Relaxed structures: I4/mmm TiAl3(101) on I-42d CuBSe2(110)

4 cells of TiAl3(101) on 2 of CuBSe2(110), with [010] along [1-10]; the film is strained by +3.0% and −2.3% in the plane and +0.7% along its normal. The learned potential PET-MAD placed the film on the substrate, for up to three pairs of terminations. DFT then relaxed up to 6 Å on each side of the interface, with the rest of the substrate held and the rest of the film rigid, and the same atoms of each slab alone.

The interface (48 Al, 20 B, 20 Cu, 40 Se and 16 Ti atoms), relaxed in r2SCAN+rVV10:
144
Lattice="4.5623 5.8993 0 -7.6281 5.8993 0 0 0 44.8" pbc="T T F"
Se -0.866 0.95 6.525
Se -2.399 6.85 6.525
Se 1.321 3.395 7.179
Se -0.212 9.294 7.179
B -0.532 2.562 7.524
Cu -4.202 5.713 7.456
Cu 1.894 5.713 7.456
B -2.066 8.461 7.524
Cu -0.129 0.221 8.689
Se -1.758 3.617 8.72
Cu -1.662 6.121 8.689
Se -3.291 9.516 8.72
B -3.735 2.938 8.9
B -5.268 8.837 8.9
Se -5.447 6.767 9.107
Se 0.648 6.767 9.107
Se -4.629 3.819 10.6
Se 1.467 3.819 10.6
Cu -0.732 2.962 10.781
B -4.588 5.894 10.779
B 1.508 5.894 10.779
Cu -2.265 8.861 10.781
Se -2.596 6.506 10.914
Se 3.499 6.506 10.914
Se -5.639 6.501 12.458
Se 0.456 6.501 12.458
B 0 0 12.63
Cu -3.814 2.95 12.63
Cu 2.281 2.95 12.63
B -1.533 5.899 12.63
Se -1.615 3.823 12.802
Se -3.148 9.722 12.802
Se -0.848 0.874 14.322
Se -2.381 6.773 14.322
B -0.766 2.95 14.494
Cu -4.58 5.899 14.494
Cu 1.515 5.899 14.494
B -2.299 8.849 14.494
Se 1.222 3.551 14.666
Se -0.311 9.45 14.666
Se -1.825 3.551 16.187
Se -3.358 9.45 16.187
Cu 0 0 16.359
B -3.814 2.95 16.359
B 2.281 2.95 16.359
Cu -1.533 5.899 16.359
Se -5.429 6.773 16.531
Se 0.666 6.773 16.531
Se -4.662 3.823 18.051
Se 1.433 3.823 18.051
Cu -0.766 2.95 18.223
B -4.58 5.899 18.223
B 1.515 5.899 18.223
Cu -2.299 8.849 18.223
Se -2.592 6.501 18.395
Se 3.504 6.501 18.395
Se -5.604 6.513 19.929
Se 0.452 6.537 19.881
Cu -3.772 2.962 20.053
B -7.581 5.89 20.061
B -1.536 5.947 20.106
Cu -5.279 8.873 20.111
Se -1.599 3.869 20.218
Se -3.081 9.73 20.329
Se -0.835 0.895 21.695
B -0.711 2.979 21.824
Cu 1.59 5.773 21.751
Se -2.298 6.831 21.857
Cu -4.53 6.009 22.034
B -2.101 8.958 22.047
Se -0.139 9.53 22.103
Se 1.21 3.513 22.191
Se -1.794 3.531 23.597
Cu 4.302 6.069 23.833
Se 0.795 6.716 23.784
B 0.775 8.796 23.866
Se -2.902 9.492 23.873
Cu -1.442 5.874 23.964
B 1.516 2.881 24.087
Se -5.386 6.787 24.168
Al -0.194 2.378 25.325
Al 2.371 5.453 25.335
Al -0.476 9.775 25.433
Al -2.817 6.989 25.486
Ti -5.024 8.675 26.022
Ti -2.306 4.286 26.168
Ti -7.15 5.663 26.153
Ti -0.059 7.143 26.159
Al 0.415 4.484 27.033
Al -1.88 1.529 27.132
Al -4.492 5.859 27.138
Al -2.198 8.887 27.169
Al 0.906 1.757 27.924
Al 3.196 4.696 27.921
Al -4.028 3.197 27.974
Al -1.769 6.174 27.996
Al -1.327 3.504 28.829
Al 0.929 6.408 28.837
Al -4.025 7.902 28.835
Al -6.301 4.984 28.855
Ti -0.893 0.79 29.683
Ti 1.388 3.737 29.671
Ti -3.572 5.206 29.72
Ti -1.297 8.163 29.724
Al -3.132 2.519 30.581
Al -0.859 5.474 30.595
Al -5.814 6.958 30.582
Al -3.537 9.893 30.574
Al -0.425 2.781 31.449
Al -5.38 4.256 31.449
Al 1.856 5.731 31.449
Al -3.099 7.206 31.449
Al 0.033 0.069 32.327
Al 2.314 3.019 32.327
Al -2.64 4.493 32.327
Al -0.359 7.443 32.327
Ti -2.196 1.794 33.206
Ti 0.086 4.744 33.206
Ti -4.869 6.219 33.206
Ti -2.588 9.169 33.206
Al 0.526 2.046 34.072
Al -4.428 3.52 34.072
Al 2.808 4.995 34.072
Al -2.147 6.47 34.072
Al -1.708 3.774 34.935
Al -6.662 5.248 34.935
Al 0.574 6.723 34.935
Al -4.381 8.198 34.935
Al -1.258 1.07 35.788
Al 1.023 4.02 35.788
Al -3.932 5.495 35.788
Al -1.65 8.444 35.788
Ti -3.479 2.788 36.711
Ti -1.198 5.737 36.711
Ti -6.152 7.212 36.711
Ti -3.871 10.162 36.711
Al -0.83 3.1 37.564
Al -5.785 4.575 37.564
Al 1.451 6.05 37.564
Al -3.504 7.524 37.564
Al -0.591 0.558 38.297
Al 1.69 3.508 38.297
Al -3.265 4.983 38.297
Al -0.984 7.932 38.297

The strained slab of I4/mmm TiAl3(101) alone (48 Al and 16 Ti atoms), relaxed in r2SCAN+rVV10:
64
Lattice="4.5623 5.8993 0 -7.6281 5.8993 0 0 0 25.92" pbc="T T F"
Al 0.119 2.483 6.489
Al -4.836 3.958 6.489
Al 2.4 5.433 6.489
Al -2.554 6.908 6.489
Ti -2.205 4.28 7.278
Ti -7.159 5.755 7.278
Ti 0.076 7.23 7.278
Ti -4.878 8.705 7.278
Al -1.77 1.587 8.128
Al 0.511 4.537 8.128
Al -4.443 6.011 8.128
Al -2.162 8.961 8.128
Al 0.977 1.82 9.044
Al -3.978 3.294 9.044
Al 3.258 4.769 9.044
Al -1.697 6.244 9.044
Al -1.257 3.547 9.909
Al -6.212 5.022 9.909
Al 1.024 6.496 9.909
Al -3.93 7.971 9.909
Ti -0.812 0.846 10.807
Ti 1.469 3.796 10.807
Ti -3.486 5.271 10.807
Ti -1.205 8.22 10.807
Al -3.041 2.569 11.676
Al -0.76 5.519 11.676
Al -5.714 6.994 11.676
Al -3.433 9.943 11.676
Al -0.328 2.828 12.547
Al -5.282 4.303 12.547
Al 1.953 5.778 12.547
Al -3.001 7.253 12.547
Al -2.543 4.54 13.425
Al -7.498 6.015 13.425
Al -0.262 7.49 13.425
Al -5.217 8.965 13.425
Ti -2.098 1.841 14.303
Ti 0.183 4.791 14.303
Ti -4.772 6.266 14.303
Ti -2.491 9.216 14.303
Al 0.624 2.092 15.17
Al -4.331 3.567 15.17
Al 2.905 5.042 15.17
Al -2.05 6.517 15.17
Al -1.61 3.821 16.033
Al -6.565 5.295 16.033
Al 0.671 6.77 16.033
Al -4.284 8.245 16.033
Al -1.161 1.117 16.885
Al 1.12 4.067 16.885
Al -3.834 5.542 16.885
Al -1.553 8.491 16.885
Ti -3.382 2.835 17.808
Ti -1.1 5.784 17.808
Ti -6.055 7.259 17.808
Ti -3.774 10.209 17.808
Al -0.733 3.147 18.661
Al -5.687 4.622 18.661
Al 1.548 6.097 18.661
Al -3.406 7.571 18.661
Al -0.494 0.605 19.394
Al 1.787 3.555 19.394
Al -3.167 5.029 19.394
Al -0.886 7.979 19.394

The interface (48 Al, 20 B, 20 Cu, 40 Se and 16 Ti atoms), relaxed in r2SCAN+rVV10:
144
Lattice="4.5623 5.8993 0 -7.6281 5.8993 0 0 0 46.08" pbc="T T F"
Se -0.866 0.95 7.086
Se -2.399 6.85 7.086
Se 1.321 3.395 7.74
Se -0.212 9.294 7.74
Cu -4.202 5.713 8.018
Cu 1.894 5.713 8.018
B -0.532 2.562 8.086
B -2.066 8.461 8.086
Cu -0.129 0.221 9.251
Se -1.758 3.617 9.282
Cu -1.662 6.121 9.251
Se -3.291 9.516 9.282
B -3.735 2.938 9.461
B -5.268 8.837 9.461
Se -5.447 6.767 9.669
Se 0.648 6.767 9.669
Se -4.629 3.819 11.161
Se 1.467 3.819 11.161
Cu -0.732 2.962 11.343
B -4.588 5.894 11.34
B 1.508 5.894 11.34
Cu -2.265 8.861 11.343
Se -2.596 6.506 11.476
Se 3.499 6.506 11.476
Se -5.639 6.501 13.02
Se 0.456 6.501 13.02
B 0 0 13.192
Cu -3.814 2.95 13.192
Cu 2.281 2.95 13.192
B -1.533 5.899 13.192
Se -1.615 3.823 13.364
Se -3.148 9.722 13.364
Se -0.848 0.874 14.884
Se -2.381 6.773 14.884
B -0.766 2.95 15.056
Cu -4.58 5.899 15.056
Cu 1.515 5.899 15.056
B -2.299 8.849 15.056
Se 1.222 3.551 15.228
Se -0.311 9.45 15.228
Se -1.825 3.551 16.748
Se -3.358 9.45 16.748
Cu 0 0 16.92
B -3.814 2.95 16.92
B 2.281 2.95 16.92
Cu -1.533 5.899 16.92
Se -5.429 6.773 17.092
Se 0.666 6.773 17.092
Se -4.662 3.823 18.613
Se 1.433 3.823 18.613
Cu -0.766 2.95 18.785
B -4.58 5.899 18.785
B 1.515 5.899 18.785
Cu -2.299 8.849 18.785
Se -2.592 6.501 18.957
Se 3.504 6.501 18.957
Se -5.641 6.503 20.46
Se 0.452 6.508 20.471
Cu -5.315 8.825 20.576
B -1.54 5.903 20.665
B 4.554 5.899 20.674
Cu 0.724 8.847 20.665
Se -1.639 3.815 20.781
Se -3.147 9.72 20.809
Se -0.799 0.86 22.421
B -0.734 2.958 22.439
Cu -4.494 5.953 22.439
Se -2.281 6.764 22.414
Se 1.228 3.586 22.537
Cu 1.526 5.947 22.508
B -2.284 8.85 22.478
Se -0.337 9.527 22.668
Se -1.833 3.653 24.095
B 2.116 2.902 24.243
Se -3.418 9.36 24.186
B -3.864 3.143 24.419
Se -5.458 6.69 24.488
Se 0.751 6.952 24.536
Cu -3.054 11.718 24.936
Cu -1.529 5.806 25.247
Al -4.002 4.964 25.869
Al 1.08 3.469 26.032
Al -2.23 8.086 26.128
Al 2.677 6.649 26.159
Al -1.707 3.421 26.847
Al 0.253 6.045 27.023
Al -4.698 7.635 27.043
Al -2.229 10.657 27.064
Ti -0.076 8.936 27.675
Ti 0.264 1.505 27.781
Ti -2.361 5.968 27.791
Ti 2.652 4.495 27.878
Al 2.12 7.231 28.648
Al -5.054 5.707 28.695
Al -2.835 8.667 28.707
Al -0.116 4.176 28.781
Al -2.894 4.01 29.529
Al -0.615 6.976 29.529
Al -5.573 8.409 29.588
Al -3.246 11.388 29.579
Al -0.669 2.257 30.448
Al 1.644 5.25 30.426
Al -3.313 6.692 30.433
Al -1.04 9.655 30.417
Ti -1.106 4.981 31.31
Ti -6.046 6.45 31.328
Ti 1.18 7.931 31.277
Ti -3.77 9.402 31.307
Al 1.147 3.242 32.191
Al -3.807 4.716 32.191
Al 3.429 6.191 32.191
Al -1.526 7.666 32.191
Al -1.587 3 33.065
Al 0.694 5.949 33.065
Al -4.261 7.424 33.065
Al -1.979 10.374 33.065
Al 0.627 1.286 33.943
Al 2.909 4.236 33.943
Al -2.046 5.711 33.943
Al 0.235 8.66 33.943
Ti 0.193 3.981 34.811
Ti -4.762 5.455 34.811
Ti 2.474 6.93 34.811
Ti -2.481 8.405 34.811
Al -2.531 3.73 35.693
Al -0.25 6.679 35.693
Al -5.205 8.154 35.693
Al -2.924 11.104 35.693
Al -0.312 2.015 36.544
Al 1.969 4.965 36.544
Al -2.985 6.44 36.544
Al -0.704 9.389 36.544
Al -0.785 4.74 37.479
Al -5.74 6.215 37.479
Al 1.496 7.69 37.479
Al -3.459 9.165 37.479
Ti 1.468 2.998 38.306
Ti -3.486 4.472 38.306
Ti 3.749 5.947 38.306
Ti -1.205 7.422 38.306
Al -1.177 2.687 39.1
Al 1.104 5.636 39.1
Al -3.851 7.111 39.1
Al -1.57 10.061 39.1

The strained slab of I4/mmm TiAl3(101) alone (48 Al and 16 Ti atoms), relaxed in r2SCAN+rVV10:
64
Lattice="4.5623 5.8993 0 -7.6281 5.8993 0 0 0 25.92" pbc="T T F"
Al 0.474 3.765 6.505
Al -4.481 5.24 6.505
Al 2.755 6.715 6.505
Al -2.2 8.19 6.505
Al -2.043 3.355 7.226
Al 0.238 6.305 7.226
Al -4.717 7.779 7.226
Al -2.436 10.729 7.226
Ti 0.26 1.574 8.076
Ti 2.541 4.524 8.076
Ti -2.414 5.999 8.076
Ti -0.133 8.948 8.076
Al -0.188 4.277 9.012
Al -5.142 5.752 9.012
Al 2.094 7.226 9.012
Al -2.861 8.701 9.012
Al -2.923 4.036 9.854
Al -0.642 6.985 9.854
Al -5.596 8.46 9.854
Al -3.315 11.41 9.854
Al -0.668 2.292 10.732
Al 1.613 5.241 10.732
Al -3.342 6.716 10.732
Al -1.061 9.666 10.732
Ti -1.116 4.995 11.61
Ti -6.071 6.47 11.61
Ti 1.165 7.945 11.61
Ti -3.79 9.419 11.61
Al 1.127 3.261 12.489
Al -3.828 4.736 12.489
Al 3.408 6.21 12.489
Al -1.547 7.685 12.489
Al -1.608 3.019 13.364
Al 0.673 5.968 13.364
Al -4.281 7.443 13.364
Al -2 10.393 13.364
Al 0.607 1.305 14.242
Al 2.888 4.255 14.242
Al -2.067 5.73 14.242
Al 0.214 8.679 14.242
Ti 0.172 4 15.11
Ti -4.783 5.474 15.11
Ti 2.453 6.949 15.11
Ti -2.502 8.424 15.11
Al -2.552 3.749 15.991
Al -0.271 6.698 15.991
Al -5.226 8.173 15.991
Al -2.945 11.123 15.991
Al -0.333 2.034 16.843
Al 1.948 4.984 16.843
Al -3.006 6.459 16.843
Al -0.725 9.409 16.843
Al -0.806 4.759 17.778
Al -5.761 6.234 17.778
Al 1.475 7.709 17.778
Al -3.48 9.184 17.778
Ti 1.448 3.017 18.605
Ti -3.507 4.491 18.605
Ti 3.729 5.966 18.605
Ti -1.226 7.441 18.605
Al -1.198 2.706 19.398
Al 1.083 5.655 19.398
Al -3.871 7.13 19.398
Al -1.59 10.08 19.398
